Relaxed surfaces of CdMg4O5 (I4/m)

Miller indices refer to the conventional cell with roughly a = 6.8 Å, c = 4.4 Å. A slab's termination, or an adsorbate's site, needn't be the most stable one. Unless it was free, the lattice is the bulk crystal's, which may come from another functional.

A (001) slab (5 Cd, 20 Mg and 25 O atoms), relaxed in r2SCAN:
50
Lattice="6.846 0 0 0 6.846 0 0 0 23.0603" pbc="T T F"
Cd 3.423 3.423 7.023
O 0 0 7.098
O 2.676 1.276 7.234
O 5.57 2.676 7.234
O 1.276 4.17 7.234
O 4.17 5.57 7.234
Mg 4.795 0.691 7.287
Mg 0.691 2.051 7.287
Mg 6.155 4.795 7.287
Mg 2.051 6.155 7.287
Cd 0 0 9.338
O 3.423 3.423 9.325
O 4.684 0.757 9.383
Mg 2.731 1.381 9.372
O 0.757 2.162 9.383
Mg 5.465 2.731 9.372
Mg 1.381 4.115 9.372
O 6.089 4.684 9.383
Mg 4.115 5.465 9.372
O 2.162 6.089 9.383
O 0 0 11.53
Mg 4.781 0.698 11.53
O 2.661 1.262 11.53
Mg 0.698 2.065 11.53
O 5.584 2.661 11.53
Cd 3.423 3.423 11.53
O 1.262 4.185 11.53
Mg 6.148 4.781 11.53
O 4.185 5.584 11.53
Mg 2.065 6.148 11.53
Cd 0 0 13.722
O 4.684 0.757 13.678
Mg 2.731 1.381 13.688
O 0.757 2.162 13.678
Mg 5.465 2.731 13.688
O 3.423 3.423 13.735
Mg 1.381 4.115 13.688
O 6.089 4.684 13.678
Mg 4.115 5.465 13.688
O 2.162 6.089 13.678
Mg 4.795 0.691 15.773
O 2.676 1.276 15.827
Mg 0.691 2.051 15.773
O 5.57 2.676 15.827
O 1.276 4.17 15.827
Mg 6.155 4.795 15.773
O 4.17 5.57 15.827
Mg 2.051 6.155 15.773
O 0 0 15.963
Cd 3.423 3.423 16.037

A (310) slab (5 Cd, 20 Mg and 25 O atoms), relaxed in r2SCAN:
50
Lattice="4.3401 0 0 2.1701 10.8245 0 0 0 23.3119" pbc="T T F"
Cd 2.17 4.338 7.125
O 2.17 10.788 7.199
O 4.34 4.319 7.285
O 2.17 6.637 7.304
O 2.17 2.023 7.388
Mg 4.34 2.096 7.409
Mg 4.34 6.592 7.376
Mg 2.17 8.688 7.439
O 4.34 8.693 7.431
Mg 4.34 10.777 7.387
O 4.34 6.457 9.368
Cd 4.34 0.003 9.511
Mg 2.17 2.232 9.468
O 4.34 2.302 9.462
Mg 4.34 4.35 9.474
Mg 2.17 6.455 9.456
Mg 4.34 8.632 9.526
O 4.34 10.806 9.513
O 2.17 4.37 9.571
O 2.17 8.519 9.55
O 2.17 2.129 11.51
Mg 4.34 2.153 11.623
Mg 2.17 4.312 11.644
O 4.34 8.79 11.633
Mg 2.17 0.012 11.688
O 4.34 4.199 11.679
O 2.17 6.495 11.656
Cd 4.34 6.495 11.656
Mg 2.17 8.678 11.668
O 4.34 0.036 11.801
O 2.17 8.62 13.741
Cd 2.17 2.162 13.8
O 4.34 2.184 13.799
Mg 4.34 4.358 13.786
O 2.17 4.471 13.762
Mg 4.34 8.639 13.838
O 4.34 10.687 13.85
Mg 2.17 10.757 13.844
Mg 2.17 6.534 13.856
O 4.34 6.533 13.944
Mg 2.17 0.069 15.903
O 4.34 0.142 15.924
Mg 4.34 2.212 15.925
Mg 2.17 4.301 15.872
O 4.34 4.296 15.881
Mg 4.34 6.397 15.936
O 2.17 6.352 16.008
O 4.34 8.671 16.027
O 2.17 2.201 16.113
Cd 2.17 8.652 16.187
